Relaxed point defects in Na3ErBr6 (P21/c)

Each is one defect in a periodic cell, named by the atoms that it adds and removes. Nearby atoms may have rearranged, and its site needn't be the most stable one. Unless it was free, the lattice is the bulk crystal's, which may come from another functional.

One Br vacancy (Br35Er6Na18, charge +1), relaxed in r2SCAN+rVV10:
59
Lattice="7.0224 7.629 -0.015 7.2003 0 10.5511 6.8446 -7.629 -10.5812" pbc="T T T"
Na 6.836 -4.76 -8.44
Br 9.375 -3.362 -8.014
Br 14.999 0.332 -7.858
Na 10.726 -0.72 -7.829
Br 12.739 -2.302 -6.105
Br 11.773 1.451 -6.059
Er 13.999 0.029 -5.297
Na 10.441 -3.776 -5.237
Br 16.231 -1.403 -4.611
Br 9.116 -1.295 -4.515
Br 8.119 -5.237 -4.407
Br 5.851 -0.552 -2.905
Na 14.364 -3.089 -2.769
Na 17.264 0.753 -2.79
Br 13.019 -0.453 -2.74
Na 10.364 0.689 -2.556
Br 11.55 3.391 -2.64
Br 11.558 -4.164 -2.477
Na 7.271 -3.121 -2.358
Br 2.328 -1.453 -0.868
Br 16.413 -1.458 -0.858
Br 8.327 2.394 -0.784
Br 15.204 -5.116 -0.727
Br 9.395 -1.435 -0.686
Br 15.342 2.434 -0.63
Na 6.915 0.053 -0.122
Er 10.539 3.841 -0.076
Er 17.542 -3.827 -0.038
Na 14.082 -0.093 -0.004
Na 7.037 7.598 -0.029
Er 10.585 -3.829 0.074
Br 5.796 -2.433 0.608
Br 11.78 1.493 0.675
Br 5.814 5.115 0.673
Br 4.604 1.43 0.808
Br 18.752 1.414 0.773
Br 12.735 -2.391 1.114
Na 10.523 -0.598 2.247
Na 13.864 3.09 2.317
Br 9.569 4.205 2.477
Br 9.515 -3.394 2.602
Na 6.76 3.125 2.642
Br 7.936 0.457 2.663
Na 3.877 -0.761 2.764
Br 15.146 0.389 2.793
Br 11.849 1.122 4.425
Br 12.946 5.233 4.362
Br 4.812 1.371 4.61
Na 10.629 -3.796 5.246
Na 10.665 3.721 5.193
Er 7.077 -0.045 5.251
Er 14.254 0.35 5.362
Br 9.375 -1.357 5.937
Br 8.299 2.319 6.032
Br 15.243 2.63 6.132
Na 10.315 0.711 7.768
Br 13.128 7.202 7.801
Br 11.664 3.311 7.979
Na 14.316 4.593 8.254

One Br vacancy (Br35Er6Na18, charge -1), relaxed in r2SCAN+rVV10:
59
Lattice="7.0224 7.629 -0.015 7.2003 0 10.5511 6.8446 -7.629 -10.5812" pbc="T T T"
Er 10.365 -3.781 -10.572
Na 13.857 0.005 -10.558
Br 9.365 -3.266 -8.068
Na 6.647 -4.536 -8.009
Br 7.927 -7.17 -7.863
Na 10.717 -0.23 -7.321
Br 12.778 -2.341 -6.105
Na 10.933 2.906 -5.618
Na 10.428 -3.793 -5.371
Er 13.717 0.179 -5.373
Br 16.168 -1.303 -4.683
Br 9.144 -1.363 -4.579
Br 8.087 -5.203 -4.516
Br 8.154 2.355 -4.545
Na 17.25 0.723 -2.869
Na 10.233 0.726 -2.786
Na 14.309 -3.021 -2.708
Br 5.911 -0.408 -2.714
Br 12.946 -0.395 -2.75
Br 11.537 -4.226 -2.6
Na 7.23 -3.072 -2.596
Br 11.534 3.41 -2.557
Br 16.386 -1.467 -0.939
Br 15.306 -5.162 -0.78
Br 2.337 -1.463 -0.814
Br 9.338 -1.468 -0.848
Br 8.312 2.408 -0.787
Br 15.281 2.454 -0.796
Er 10.53 -3.832 -0.045
Na 7.008 0.011 0.005
Na 14.066 -0.016 -0.036
Er 10.546 3.802 -0.021
Br 5.85 5.106 0.65
Br 12.776 -2.451 0.705
Br 5.768 -2.442 0.742
Br 11.716 1.45 0.826
Br 18.685 1.44 0.751
Br 4.661 1.463 0.856
Br 9.551 -3.443 2.515
Na 13.818 3.098 2.532
Br 9.531 4.225 2.531
Na 6.768 3.096 2.593
Br 8.126 0.428 2.717
Br 15.066 0.436 2.711
Na 10.844 -0.812 2.808
Na 3.745 -0.724 2.859
Br 12.957 5.268 4.438
Br 12.894 -2.331 4.465
Br 4.895 1.373 4.587
Br 11.818 1.389 4.568
Er 7.166 -0.036 5.278
Er 14.078 0.017 5.275
Na 10.616 3.88 5.323
Br 9.382 -1.444 5.955
Br 8.306 2.345 6.077
Na 10.352 0.708 7.784
Br 13.163 7.183 7.801
Br 11.731 3.35 8.008
Na 14.515 4.524 7.955

One Er vacancy (Br36Er5Na18, charge -3), relaxed in r2SCAN+rVV10:
59
Lattice="7.0224 7.629 -0.015 7.2003 0 10.5511 6.8446 -7.629 -10.5812" pbc="T T T"
Br 7.709 -7.192 -8.185
Br 9.356 -3.346 -8.072
Na 12.062 -0.603 -7.699
Na 6.808 -4.747 -7.139
Br 12.847 -2.678 -6.054
Br 11.612 1.453 -5.908
Na 10.448 -3.815 -5.299
Er 6.954 0.081 -5.239
Br 16.302 -1.453 -4.719
Br 8.045 -4.954 -4.56
Br 9.166 -1.299 -4.512
Br 8.019 2.458 -4.393
Na 14.081 -2.882 -3.474
Na 10.819 0.703 -3.277
Na 15.837 0.596 -2.927
Br 5.896 -0.384 -2.697
Na 7.303 -3.048 -2.59
Br 11.499 3.462 -2.575
Br 11.543 -4.285 -2.536
Br 13.175 -0.442 -2.423
Br 15.318 -5.053 -1.011
Br 2.31 -1.47 -0.839
Br 9.403 -1.471 -0.811
Br 16.546 -1.389 -0.844
Br 8.279 2.445 -0.689
Br 15.218 2.491 -0.657
Na 13.947 -7.431 -0.24
Er 10.584 -3.857 -0.03
Er 17.51 -3.774 -0.031
Na 7.024 0 -0.017
Er 10.537 3.813 -0.024
Na 14.146 -0.204 0.18
Br 5.859 5.133 0.609
Br 5.774 -2.449 0.652
Br 18.57 1.385 0.765
Br 4.644 1.465 0.779
Br 11.737 1.466 0.804
Br 12.772 -2.581 0.953
Na 13.839 3.05 2.362
Br 9.461 -3.348 2.502
Br 9.573 4.169 2.523
Na 6.746 3.045 2.559
Na 10.901 -0.773 2.665
Br 8.153 0.387 2.662
Br 15.139 0.488 2.804
Na 10.248 6.93 3.231
Br 13.056 5.169 4.344
Br 4.881 1.299 4.48
Br 11.849 1.362 4.54
Br 12.885 -2.232 4.561
Na 17.544 3.8 5.15
Er 7.098 -0.083 5.206
Na 10.727 3.83 5.352
Br 9.41 -1.357 5.973
Br 8.365 2.232 5.963
Br 13.139 7.135 7.701
Na 10.345 0.771 7.867
Br 11.788 3.345 8.016
Na 14.436 4.573 8.138

One Er vacancy (Br36Er5Na18, charge -2, atomic moments summing to 0.7 μB), loosely relaxed in r2SCAN+rVV10:
59
Lattice="7.0224 7.629 -0.015 7.2003 0 10.5511 6.8446 -7.629 -10.5812" pbc="T T T"
Br 7.73 -7.17 -8.146
Br 9.474 -3.251 -8.062
Na 12.083 -0.638 -7.66
Na 6.849 -4.589 -7.435
Br 12.995 -2.689 -5.957
Br 11.85 1.436 -5.761
Na 10.452 -3.815 -5.295
Er 6.974 0.077 -5.272
Br 16.043 -1.439 -4.883
Br 7.921 -4.938 -4.65
Br 9.209 -1.313 -4.554
Br 8.106 2.421 -4.421
Na 14.06 -3.045 -3.137
Na 10.705 0.677 -3.075
Na 15.821 0.635 -2.97
Br 5.935 -0.389 -2.727
Br 11.51 3.46 -2.558
Br 11.44 -4.377 -2.541
Na 7.278 -3.041 -2.548
Br 13.161 -0.465 -2.467
Br 15.304 -5.023 -0.94
Br 16.534 -1.389 -0.94
Br 2.324 -1.458 -0.828
Br 9.414 -1.486 -0.812
Br 8.275 2.445 -0.707
Br 15.2 2.478 -0.676
Na 13.96 -7.443 -0.213
Er 17.545 -3.748 -0.059
Er 10.55 -3.886 -0.002
Na 7.03 -0.004 -0.018
Er 10.535 3.813 -0.024
Na 14.127 -0.19 0.151
Br 5.871 5.149 0.631
Br 5.769 -2.445 0.677
Br 4.64 1.476 0.775
Br 11.722 1.457 0.795
Br 12.792 -2.617 0.884
Br 18.57 1.377 0.854
Na 13.794 3.046 2.415
Br 9.467 -3.366 2.531
Na 6.776 3.037 2.507
Br 9.558 4.17 2.509
Na 10.88 -0.75 2.66
Br 8.115 0.389 2.696
Br 15.166 0.489 2.779
Na 3.353 -0.672 3.026
Br 12.952 5.217 4.371
Br 12.881 -2.208 4.494
Br 4.841 1.319 4.521
Br 11.88 1.388 4.541
Er 7.074 -0.075 5.241
Na 17.631 3.792 5.182
Na 10.637 3.835 5.318
Br 9.364 -1.392 5.977
Br 8.365 2.21 6.032
Br 13.095 7.138 7.723
Na 10.371 0.744 7.858
Br 11.781 3.364 7.984
Na 14.477 4.582 8.087

One interstitial Br atom (Br37Er6Na18, charge +1), loosely relaxed in r2SCAN+rVV10:
61
Lattice="7.0224 7.629 -0.015 7.2003 0 10.5511 6.8446 -7.629 -10.5812" pbc="T T T"
Na 10.8 -0.934 -8.74
Na 6.877 -4.512 -8.317
Br 9.506 -3.404 -8.058
Br 8.115 -7.22 -7.866
Br 10.099 0.947 -6.792
Br 12.72 -2.153 -6.315
Br 12.272 1.849 -5.951
Na 10.485 -3.681 -5.287
Er 14.237 -0.111 -5.333
Er 6.757 -0.027 -5.031
Br 8.18 -5.303 -4.448
Br 16.358 -1.412 -4.412
Br 7.963 2.385 -4.379
Br 8.969 -1.458 -4.33
Br 12.913 -0.486 -2.926
Na 17.367 0.81 -2.681
Br 11.525 -4.149 -2.582
Br 5.754 -0.479 -2.577
Na 10.104 0.692 -2.614
Na 14.257 -3.102 -2.527
Br 11.552 3.274 -2.548
Na 7.231 -3.12 -2.389
Br 2.414 -1.535 -0.869
Br 15.321 -5.187 -0.767
Br 9.389 -1.426 -0.7
Br 16.478 -1.441 -0.715
Br 8.327 2.368 -0.716
Br 15.427 2.393 -0.712
Na 13.95 0.043 -0.319
Er 3.583 3.713 -0.061
Er 10.606 -3.759 0.004
Na 0.183 -0.082 0.031
Er 10.57 3.755 0.003
Na 7.032 -0.029 0.068
Br 5.932 5.033 0.543
Br 11.952 -6.093 0.682
Br 5.842 -2.535 0.71
Br 12.875 -2.387 0.68
Br 4.693 1.393 0.797
Br 11.778 1.426 0.868
Br 9.546 -3.361 2.535
Br 9.553 4.265 2.528
Na 6.809 3.099 2.647
Na 3.991 -0.781 2.675
Na 13.785 3.12 2.66
Na 10.765 -0.699 2.791
Br 14.96 0.269 2.805
Br 8.068 0.464 2.75
Br 12.87 -2.274 4.43
Br 12.95 5.31 4.47
Br 4.804 1.408 4.573
Br 11.837 1.391 4.559
Na 10.61 3.806 5.215
Er 7.064 0.059 5.299
Na 17.522 3.918 5.364
Br 9.365 -1.252 5.966
Br 8.205 2.466 6.048
Na 10.272 0.776 7.813
Br 6.167 -0.399 7.869
Br 11.689 3.352 7.942
Na 14.401 4.532 8.137

One interstitial Br atom (Br37Er6Na18, charge -1), relaxed in r2SCAN+rVV10:
61
Lattice="7.0224 7.629 -0.015 7.2003 0 10.5511 6.8446 -7.629 -10.5812" pbc="T T T"
Br 11.854 -1.62 -9.808
Br 9.399 -3.542 -7.946
Br 14.803 0.463 -7.837
Na 10.539 -0.76 -7.516
Br 12.765 -2.276 -6.026
Br 11.645 1.404 -5.901
Er 13.983 0.107 -5.275
Na 10.485 -3.863 -5.243
Br 9.191 -1.35 -4.662
Br 16.324 -1.232 -4.749
Br 8.117 -5.195 -4.447
Na 10.474 0.771 -3.168
Br 5.974 -0.34 -2.786
Br 13.039 -0.415 -2.737
Br 11.721 3.506 -2.714
Br 11.527 -4.311 -2.557
Na 14.187 -3.139 -2.602
Na 17.277 0.586 -2.495
Na 7.307 -2.993 -2.438
Na 7.092 3.956 -2.196
Br 8.908 1.916 -1.154
Br 16.179 -1.724 -1.071
Br 9.001 5.73 -0.99
Br 9.302 -1.503 -0.913
Br 15.368 2.384 -0.781
Br 15.141 -5.07 -0.703
Er 10.674 3.716 -0.159
Er 10.502 -3.74 -0.014
Na 14.201 -0.041 -0.028
Na 6.813 0.241 0.088
Er 3.65 3.679 0.114
Br 5.879 -2.475 0.531
Br 3.865 0.809 0.49
Br 6.336 3.038 0.625
Br 12.699 -2.274 0.69
Br 11.938 1.481 0.802
Br 11.755 -5.898 0.962
Na 13.91 -4.424 2.236
Br 9.74 4.211 2.438
Br 9.47 -3.287 2.528
Na 13.832 3.117 2.485
Na 10.893 -0.68 2.622
Br 8.2 0.416 2.706
Br 15.175 0.453 2.675
Na 3.651 -0.705 2.94
Na 7.203 3.16 3.253
Br 12.972 5.312 4.338
Br 12.989 -2.316 4.365
Br 4.972 1.434 4.38
Br 11.888 1.425 4.445
Na 10.618 -3.682 5.23
Er 7.162 -0.026 5.246
Er 14.109 0.054 5.21
Na 10.683 3.845 5.296
Br 9.507 -1.182 5.948
Br 15.254 2.48 5.904
Br 8.243 2.447 5.997
Br 13.154 7.155 7.732
Br 11.561 3.279 7.968
Na 10.366 0.558 8.2
Na 7.228 0.04 10.534

One interstitial Na atom (Br36Er6Na19, charge +1), relaxed in r2SCAN+rVV10:
61
Lattice="7.0224 7.629 -0.015 7.2003 0 10.5511 6.8446 -7.629 -10.5812" pbc="T T T"
Br 9.216 -3.174 -8.152
Br 14.606 0.225 -8.015
Na 10.698 -0.68 -7.893
Na 9.608 -5.753 -7.458
Br 12.808 -2.444 -6.167
Br 11.602 1.333 -5.999
Er 13.878 -0.068 -5.327
Na 10.572 -3.651 -5.048
Br 8.128 -5.242 -4.857
Br 16.254 -1.27 -4.735
Br 9.114 -1.349 -4.602
Br 8.066 2.349 -4.447
Na 7.179 -3.062 -2.755
Br 5.869 -0.422 -2.784
Br 12.966 -0.44 -2.784
Na 10.224 0.718 -2.808
Na 17.245 0.74 -2.819
Br 11.482 3.381 -2.635
Br 11.62 -4.313 -2.548
Na 14.252 -3.1 -2.469
Br 16.354 -1.447 -0.99
Br 15.287 2.434 -1.033
Br 9.345 -1.43 -0.902
Br 2.344 -1.433 -0.77
Br 15.335 -5.201 -0.725
Br 8.218 2.522 -0.659
Na 13.924 -7.596 -0.215
Er 10.445 -3.8 -0.083
Er 17.558 -3.723 -0.119
Na 7.002 0.022 -0.12
Er 10.561 3.816 -0.072
Na 14.08 0.02 -0.013
Br 5.876 -2.506 0.621
Br 12.753 -2.469 0.623
Br 11.702 1.436 0.696
Br 18.603 1.439 0.717
Br 5.739 5.228 0.716
Br 4.633 1.509 0.922
Na 7.013 3.168 2.386
Na 13.404 -4.584 2.537
Br 9.488 -3.385 2.473
Br 9.701 4.267 2.537
Na 4.378 -1.029 2.641
Na 10.842 -0.725 2.607
Na 13.736 3.049 2.559
Br 8.059 0.42 2.686
Br 15.121 0.473 2.689
Br 12.888 -2.334 4.404
Br 11.836 1.402 4.448
Br 13.098 5.227 4.495
Br 4.933 1.385 4.672
Er 14.061 0.035 5.216
Na 17.556 3.809 5.198
Er 7.239 0.003 5.292
Na 10.681 3.856 5.332
Br 9.456 -1.337 6.026
Br 8.332 2.381 6.124
Br 13.107 7.137 7.745
Na 10.36 0.75 7.885
Br 11.78 3.341 8.012
Na 14.523 4.562 7.977

One interstitial Er atom (Br36Er7Na18, charge +3), relaxed in r2SCAN+rVV10:
61
Lattice="7.0224 7.629 -0.015 7.2003 0 10.5511 6.8446 -7.629 -10.5812" pbc="T T T"
Na 11.317 -0.728 -7.988
Br 9.709 -3.347 -7.864
Br 15.039 0.197 -7.812
Na 6.651 -5.079 -7.466
Br 12.939 -2.608 -6.131
Br 11.733 1.186 -5.914
Er 14.043 -0.24 -5.265
Na 10.576 3.729 -5.292
Er 7.009 -0.004 -5.242
Na 10.585 -3.859 -5.062
Br 9.166 -1.491 -4.542
Br 8.144 2.327 -4.544
Br 8.059 -5.426 -4.375
Br 16.176 -1.593 -4.23
Na 17.409 0.708 -3.061
Br 12.626 -0.806 -2.989
Na 14.141 -3.284 -2.921
Br 5.949 -0.628 -2.827
Na 9.963 0.709 -2.772
Na 7.405 -3.106 -2.457
Br 11.605 3.275 -2.519
Br 11.537 -4.362 -2.424
Na 13.136 1.175 -1.264
Br 2.394 -1.316 -0.944
Br 9.248 -1.434 -0.787
Br 8.269 2.49 -0.789
Br 15.364 2.471 -0.501
Br 16.683 -1.108 -0.384
Br 15.087 -4.322 -0.199
Na 6.912 0.096 -0.093
Er 3.816 3.879 -0.097
Er 10.461 3.966 -0.006
Er 10.534 -3.728 0.059
Br 12.516 -1.696 0.403
Br 5.725 -2.318 0.692
Br 6.006 5.248 0.662
Br 4.591 1.515 0.875
Br 11.99 -5.881 0.977
Br 11.696 1.722 1.022
Er 14.914 -1.913 1.539
Na 6.885 3.062 2.428
Na 13.905 3.312 2.397
Br 9.479 4.323 2.527
Br 9.682 -3.299 2.619
Na 10.537 -0.5 2.613
Na 4.008 -0.818 2.738
Br 7.873 0.41 2.729
Br 15.401 0.487 2.722
Br 13.332 -2.4 3.891
Br 12.91 5.133 4.504
Br 11.867 1.157 4.595
Br 4.722 1.222 4.724
Na 10.53 3.681 5.146
Er 7.046 -0.127 5.315
Br 9.336 -1.542 5.894
Br 8.36 2.122 6.268
Na 10.569 0.537 7.438
Br 11.678 3.296 7.947
Na 14.518 4.547 7.89
Br 13.13 7.097 7.88
Na 7.36 0.236 10.429

One interstitial Er atom (Br36Er7Na18, charge +2, atomic moments summing to 0.8 μB), relaxed in r2SCAN+rVV10:
61
Lattice="7.0224 7.629 -0.015 7.2003 0 10.5511 6.8446 -7.629 -10.5812" pbc="T T T"
Er 10.472 -3.652 -10.554
Na 11.255 -0.748 -7.955
Br 9.716 -3.461 -7.765
Br 15.055 0.222 -7.817
Na 6.65 -5.04 -7.567
Br 12.956 -2.604 -6.137
Br 11.757 1.217 -5.935
Na 3.588 -3.865 -5.275
Er 14.047 -0.225 -5.283
Er 7.02 -0.04 -5.306
Na 10.599 -3.879 -5.049
Br 8.154 2.309 -4.554
Br 9.178 -1.498 -4.531
Br 8.085 -5.449 -4.335
Br 16.185 -1.58 -4.282
Br 12.631 -0.801 -3.001
Na 17.419 0.684 -3.01
Na 14.192 -3.265 -2.858
Br 5.952 -0.622 -2.855
Na 9.966 0.717 -2.783
Na 7.403 -3.096 -2.46
Br 11.635 3.243 -2.493
Br 11.548 -4.358 -2.423
Na 13.187 1.096 -1.195
Br 2.408 -1.307 -0.92
Br 9.238 -1.412 -0.788
Br 8.284 2.506 -0.777
Br 16.595 -1.073 -0.588
Br 15.345 2.539 -0.484
Br 14.997 -4.489 -0.219
Na 6.882 0.121 -0.12
Er 10.479 3.976 0.007
Er 10.557 -3.702 0.068
Br 12.511 -1.718 0.43
Br 5.754 -2.322 0.703
Br 5.944 5.29 0.662
Br 4.62 1.544 0.846
Br 11.897 -5.941 0.963
Br 11.695 1.722 1.037
Er 15.021 -2.047 1.426
Na 6.853 3.089 2.339
Na 13.936 3.25 2.402
Br 9.498 4.34 2.542
Br 9.664 -3.293 2.628
Na 10.595 -0.518 2.635
Na 4.021 -0.749 2.665
Br 7.92 0.445 2.724
Br 15.423 0.419 2.699
Br 13.305 -2.414 3.918
Br 12.943 5.152 4.474
Br 11.884 1.195 4.603
Br 4.735 1.204 4.733
Na 10.582 3.711 5.199
Er 7.078 -0.114 5.302
Br 9.361 -1.517 5.93
Br 8.357 2.154 6.245
Na 10.582 0.609 7.488
Na 14.377 4.487 7.923
Br 13.162 7.11 7.863
Br 11.59 3.342 8.016
Na 7.33 0.204 10.446

Br in place of one Na atom (Br37Er6Na17, charge +2), loosely relaxed in r2SCAN+rVV10:
60
Lattice="7.0224 7.629 -0.015 7.2003 0 10.5511 6.8446 -7.629 -10.5812" pbc="T T T"
Br 9.347 -3.235 -8.104
Na 6.689 -4.482 -7.806
Br 8.183 -6.951 -7.595
Na 10.365 -0.637 -7.313
Br 12.676 -2.208 -6.223
Br 11.754 1.473 -5.965
Na 10.409 -3.846 -5.324
Er 13.984 0.061 -5.264
Na 3.473 -3.767 -5.233
Br 16.143 -1.487 -4.608
Br 9.177 -1.333 -4.602
Br 8.113 -5.243 -4.309
Na 17.198 0.709 -2.947
Na 10.274 0.864 -2.945
Br 12.921 -0.438 -2.75
Na 14.209 -3.097 -2.683
Br 5.959 -0.356 -2.701
Br 11.592 -4.402 -2.584
Na 7.244 -3.036 -2.524
Br 11.519 3.567 -2.513
Br 8.357 2.427 -0.995
Br 9.462 -1.428 -0.857
Br 16.349 -1.301 -0.922
Br 15.27 -5.279 -0.807
Br 2.025 -1.37 -0.831
Br 15.339 2.489 -0.632
Er 17.237 -3.673 -0.154
Er 10.589 -3.719 -0.145
Na 13.927 0.006 -0.049
Na 7.142 0.06 -0.033
Er 10.47 3.768 0.008
Br 6.809 7.267 0.135
Br 12.932 -2.626 0.641
Br 5.962 4.87 0.566
Br 5.472 -2.139 0.688
Br 18.844 0.994 0.89
Br 11.702 1.554 0.878
Br 5.264 2.39 1.005
Na 13.997 3.216 2.201
Br 9.799 -3.585 2.47
Br 9.395 4.242 2.49
Br 8.133 0.34 2.668
Br 14.971 0.448 2.671
Na 10.859 -0.803 2.78
Na 10.748 6.686 3.036
Na 7.051 3.019 3.416
Br 12.989 5.085 4.288
Br 4.839 1.313 4.449
Br 12.967 -2.343 4.469
Br 11.715 1.255 4.653
Er 7.048 -0.163 5.17
Na 10.622 3.758 5.24
Er 14.073 0.034 5.26
Br 15.336 2.367 5.896
Br 9.296 -1.447 6.007
Br 8.177 2.274 6.017
Na 10.442 0.757 7.458
Br 12.883 6.964 7.504
Na 14.34 4.429 7.642
Br 11.59 3.364 8.018

Br in place of one Na atom (Br37Er6Na17, charge -2), loosely relaxed in r2SCAN+rVV10:
60
Lattice="7.0224 7.629 -0.015 7.2003 0 10.5511 6.8446 -7.629 -10.5812" pbc="T T T"
Br 12.274 -2.291 -9.656
Na 6.501 -4.627 -8.041
Br 9.202 -3.477 -8.034
Br 14.972 0.346 -7.885
Na 10.516 -0.762 -7.814
Br 11.782 1.36 -6.195
Br 12.837 -2.443 -6.054
Na 10.44 -3.855 -5.403
Er 13.973 -0.036 -5.316
Br 9.289 -1.285 -4.791
Na 10.632 3.452 -4.66
Br 16.248 -1.393 -4.604
Br 8.158 -5.317 -4.522
Br 12.934 -0.467 -2.85
Br 6.32 0.006 -2.769
Na 14.251 -3.081 -2.653
Na 7.846 -2.816 -2.72
Na 17.235 0.681 -2.67
Na 7.367 4.063 -2.654
Br 11.496 -4.254 -2.642
Br 5.204 -3.423 -2.435
Br 9.847 1.876 -2.404
Br 2.295 -1.529 -0.905
Br 16.246 -1.52 -0.889
Br 9.458 -1.462 -0.759
Br 15.321 2.434 -0.828
Br 15.158 -5.188 -0.748
Er 10.5 3.621 -0.314
Na 13.878 0.029 -0.201
Er 17.445 -3.874 -0.025
Er 10.538 -3.839 -0.041
Na 7.104 0.034 0.037
Br 7.751 2.839 -0.032
Na 7.038 7.504 -0.026
Br 12.818 -2.499 0.681
Br 4.503 1.377 0.747
Br 18.707 1.386 0.656
Br 5.657 -2.38 0.846
Br 11.76 1.501 0.94
Br 9.652 -3.492 2.501
Br 15.019 0.324 2.503
Na 13.871 3.19 2.525
Br 9.654 4.223 2.529
Na 10.882 -0.861 2.674
Na 3.864 -0.816 2.657
Na 6.949 3.144 2.654
Br 8.149 0.323 2.805
Br 12.93 -2.377 4.458
Br 4.905 1.343 4.5
Br 12.834 5.294 4.485
Br 11.681 1.144 4.65
Er 14.162 0.014 5.128
Na 10.567 3.713 5.193
Er 7.111 -0.097 5.325
Br 15.014 2.573 5.357
Br 9.324 -1.564 5.98
Br 8.273 2.268 6.149
Na 10.647 0.49 7.681
Br 13.1 7.079 7.832
Br 11.618 3.383 8.013

Br in place of one Na atom (Br37Er6Na17, charge +3, atomic moments summing to 0.8 μB), loosely relaxed in r2SCAN+rVV10:
60
Lattice="7.0224 7.629 -0.015 7.2003 0 10.5511 6.8446 -7.629 -10.5812" pbc="T T T"
Br 9.313 -3.269 -8.096
Na 6.595 -4.436 -7.851
Br 8.097 -6.983 -7.681
Na 10.291 -0.647 -7.317
Br 12.656 -2.228 -6.302
Br 11.725 1.453 -6
Na 10.446 -3.815 -5.324
Na 3.466 -3.77 -5.239
Er 13.886 -0.009 -5.243
Br 16.121 -1.474 -4.649
Br 9.161 -1.346 -4.6
Br 8.124 -5.297 -4.488
Na 17.17 0.707 -2.974
Na 10.224 0.865 -2.91
Br 12.885 -0.439 -2.756
Na 7.252 -3.004 -2.652
Br 5.972 -0.353 -2.678
Br 11.614 -4.433 -2.623
Na 14.2 -3.078 -2.609
Br 11.53 3.592 -2.493
Br 8.375 2.425 -0.956
Br 9.465 -1.411 -0.867
Br 16.359 -1.285 -0.931
Br 15.294 -5.233 -0.804
Br 2.08 -1.323 -0.781
Br 15.336 2.499 -0.786
Er 10.581 -3.715 -0.198
Er 17.254 -3.634 -0.14
Na 13.952 0.035 -0.058
Na 7.143 0.044 -0.029
Er 10.5 3.76 0.036
Br 6.846 7.333 0.097
Br 12.92 -2.591 0.595
Br 5.989 4.895 0.577
Br 5.484 -2.132 0.804
Br 18.842 1.023 0.844
Br 11.73 1.556 0.903
Br 5.319 2.469 1.052
Na 14.001 3.207 2.227
Br 9.809 -3.639 2.423
Br 9.385 4.255 2.512
Na 10.925 -0.83 2.712
Br 8.161 0.31 2.702
Br 14.935 0.449 2.667
Na 10.762 6.679 3.056
Na 7.078 2.991 3.428
Br 12.969 5.119 4.413
Br 12.958 -2.354 4.489
Br 4.844 1.287 4.484
Br 11.691 1.234 4.665
Er 7.116 -0.14 5.189
Er 14.056 0.035 5.267
Na 10.589 3.73 5.253
Br 15.346 2.355 5.894
Br 9.297 -1.463 6.084
Br 8.162 2.284 6.063
Na 10.492 0.756 7.473
Br 12.902 6.92 7.591
Na 14.376 4.344 7.685
Br 11.605 3.37 8.043

Br in place of one Na atom (Br37Er6Na17, charge +1, atomic moments summing to 0.8 μB), loosely relaxed in r2SCAN+rVV10:
60
Lattice="7.0224 7.629 -0.015 7.2003 0 10.5511 6.8446 -7.629 -10.5812" pbc="T T T"
Br 13.373 -0.656 -10.14
Br 9.354 -3.233 -8.095
Na 6.613 -4.509 -8.022
Br 8.203 -6.907 -7.6
Na 10.395 -0.559 -7.423
Br 12.702 -2.192 -6.274
Br 5.816 -2.372 -6.102
Br 11.762 1.456 -5.89
Na 3.477 -3.76 -5.268
Na 10.412 -3.824 -5.335
Er 14.021 0.059 -5.272
Br 16.169 -1.494 -4.607
Br 9.19 -1.316 -4.635
Br 8.172 -5.287 -4.262
Na 17.309 0.663 -2.971
Na 10.291 0.798 -2.883
Br 12.959 -0.487 -2.766
Br 5.957 -0.378 -2.721
Br 11.537 -4.347 -2.564
Na 14.201 -3.143 -2.633
Na 7.281 -3.01 -2.561
Br 11.598 3.471 -2.569
Br 8.392 2.414 -0.965
Br 2.245 -1.446 -0.861
Br 9.442 -1.393 -0.887
Br 16.45 -1.341 -0.861
Br 15.152 -5.33 -0.724
Br 15.23 2.605 -0.606
Er 17.221 -3.809 -0.138
Er 10.554 -3.732 -0.069
Na 14.015 0.065 -0.103
Er 10.531 3.833 -0.066
Na 7.132 0.063 -0.037
Br 12.864 -2.448 0.645
Br 5.935 4.648 0.6
Br 5.627 -2.22 0.693
Br 11.736 1.557 0.835
Br 5.03 1.977 0.877
Br 18.602 1.517 1.036
Na 13.96 3.218 2.226
Br 9.657 -3.34 2.527
Br 9.454 4.242 2.464
Na 10.955 -0.707 2.623
Br 8.149 0.362 2.678
Br 14.962 0.482 2.682
Na 3.774 -0.875 2.902
Na 7.001 3.001 3.247
Br 12.952 5.13 4.317
Br 4.84 1.316 4.515
Br 11.719 1.237 4.643
Er 7.075 -0.148 5.185
Na 10.593 3.737 5.192
Er 14.072 0.03 5.256
Br 15.319 2.371 5.926
Br 9.319 -1.442 5.999
Br 8.165 2.309 5.99
Na 10.38 0.694 7.604
Br 13.024 7.02 7.586
Na 14.421 4.466 7.76
Br 11.533 3.357 7.981
